Relaxed crystal structures

HfOs2 (P63/mmc), relaxed in PBE:
{"group": "P6_3/mmc", "cell": {"a": 5.208, "c": 8.572}, "sites": [["Hf", "4f", "1/3", "2/3", 0.0669], ["Os", "2a", 0, 0, 0], ["Os", "6h", 0.8273, 0.6546, 0.25]]}

ZrRe2 (P63/mmc), relaxed in PBE:
{"group": "P6_3/mmc", "cell": {"a": 5.295, "c": 8.68}, "sites": [["Zr", "4f", "1/3", "2/3", 0.0611], ["Re", "2a", 0, 0, 0], ["Re", "6h", 0.8286, 0.6572, 0.25]]}

Zr2Re3Ru (P63/mmc), relaxed in PBE:
{"group": "P6_3/mmc", "cell": {"a": 5.206, "c": 8.85}, "sites": [["Zr", "4f", "1/3", "2/3", 0.0645], ["Ru", "2a", 0, 0, 0], ["Re", "6h", 0.8295, 0.659, 0.25]]}

Zr2WRe3 (P63/mmc), relaxed in PBE:
{"group": "P6_3/mmc", "cell": {"a": 5.352, "c": 8.646}, "sites": [["Zr", "4f", "1/3", "2/3", 0.0619], ["W", "2a", 0, 0, 0], ["Re", "6h", 0.8284, 0.6568, 0.25]]}

Zr2Os3Ir (P63/mmc), relaxed in PBE:
{"group": "P6_3/mmc", "cell": {"a": 5.201, "c": 8.691}, "sites": [["Zr", "4f", "1/3", "2/3", 0.0709], ["Ir", "2a", 0, 0, 0], ["Os", "6h", 0.8279, 0.6558, 0.25]]}

Zr2MoRe3 (P63/mmc), relaxed in PBE:
{"group": "P6_3/mmc", "cell": {"a": 5.331, "c": 8.68}, "sites": [["Zr", "4f", "1/3", "2/3", 0.0628], ["Mo", "2a", 0, 0, 0], ["Re", "6h", 0.8288, 0.6576, 0.25]]}

Hf2CrRe3 (P63/mmc), relaxed in PBE:
{"group": "P6_3/mmc", "cell": {"a": 5.255, "c": 8.404}, "sites": [["Hf", "4f", "1/3", "2/3", 0.062], ["Cr", "2a", 0, 0, 0], ["Re", "6h", 0.8311, 0.6622, 0.25]]}

Hf2MoRe3 (P63/mmc), relaxed in PBE:
{"group": "P6_3/mmc", "cell": {"a": 5.311, "c": 8.637}, "sites": [["Hf", "4f", "1/3", "2/3", 0.0629], ["Mo", "2a", 0, 0, 0], ["Re", "6h", 0.8284, 0.6568, 0.25]]}
